Relaxed surfaces of Hf2N2LuC2Zr (Pmma)

Miller indices refer to the conventional cell with roughly a = 4.6 Å, b = 4.6 Å, c = 9.3 Å. A slab's termination, or an adsorbate's site, needn't be the most stable one. Unless it was free, the lattice is the bulk crystal's, which may come from another functional.

A (001) slab (4 C, 4 Hf, 2 Lu, 4 N and 2 Zr atoms), relaxed in RPBE:
16
Lattice="4.674 0 0 0 4.6769 0 0 0 22.3669" pbc="T T F"
Lu 0 1.169 7.681
N 2.337 1.169 7.671
N 0 3.508 7.692
Zr 2.337 3.508 7.806
C 0 1.169 10.015
Hf 2.337 1.169 10.038
Hf 0 3.508 10.039
C 2.337 3.508 9.981
Hf 0 1.169 12.328
Hf 2.337 3.508 12.329
C 2.337 1.169 12.386
C 0 3.508 12.352
Zr 2.337 1.169 14.561
N 0 1.169 14.675
Lu 0 3.508 14.686
N 2.337 3.508 14.696

A (001) slab with H added as an adsorbate (8 C, 1 H, 8 Hf, 4 Lu, 8 N and 4 Zr atoms), relaxed in RPBE with the first 16 atoms held:
33
Lattice="4.674 4.6769 0 -4.674 4.6769 0 0 0 22.3669" pbc="T T F"
Lu 0 1.169 6.431
N 0 3.508 6.442
N -2.337 5.846 6.421
Lu 0 5.846 6.431
N 2.337 5.846 6.421
N 0 8.185 6.442
Zr -2.337 3.508 6.556
Zr 2.337 3.508 6.556
C -2.337 3.508 8.731
C 2.337 3.508 8.731
C 0 1.169 8.765
Hf 0 3.508 8.789
Hf -2.337 5.846 8.788
C 0 5.846 8.765
Hf 2.337 5.846 8.788
Hf 0 8.185 8.789
Hf 0.018 1.169 11.097
Hf -2.337 3.524 11.105
C 0 3.508 11.1
Hf 2.337 3.492 11.104
C -2.337 5.846 11.134
Hf -0.018 5.846 11.097
C 2.337 5.846 11.128
C 0 8.185 11.1
Zr 2.337 5.846 13.29
N -0.027 1.17 13.397
N -2.337 3.48 13.41
N 2.337 3.534 13.411
N 0.027 5.846 13.397
Lu 0 3.508 13.5
Zr -2.337 5.847 13.471
Lu 0 8.185 13.5
H -2.337 5.84 15.447

A (001) slab with H added as an adsorbate (8 C, 1 H, 8 Hf, 4 Lu, 8 N and 4 Zr atoms), relaxed in RPBE with the first 16 atoms held:
33
Lattice="4.674 4.6769 0 -4.674 4.6769 0 0 0 22.3669" pbc="T T F"
Lu 0 1.169 6.431
N 0 3.508 6.442
N -2.337 5.846 6.421
Lu 0 5.846 6.431
N 2.337 5.846 6.421
N 0 8.185 6.442
Zr -2.337 3.508 6.556
Zr 2.337 3.508 6.556
C -2.337 3.508 8.731
C 2.337 3.508 8.731
C 0 1.169 8.765
Hf 0 3.508 8.789
Hf -2.337 5.846 8.788
C 0 5.846 8.765
Hf 2.337 5.846 8.788
Hf 0 8.185 8.789
Hf -2.337 3.507 11.001
Hf 0 1.169 11.072
C -0.014 3.507 11.112
Hf 2.337 3.507 11.054
C -2.337 5.837 11.14
Hf 0 5.846 11.072
C 2.337 5.854 11.14
C 0.014 8.184 11.112
Zr 2.337 5.759 13.316
Zr -2.337 5.932 13.316
N 0 1.169 13.446
Lu 0.017 3.507 13.416
N 0 5.846 13.446
Lu -0.017 8.184 13.416
N 2.337 3.507 13.465
N -2.337 3.508 13.738
H -2.337 3.508 14.779
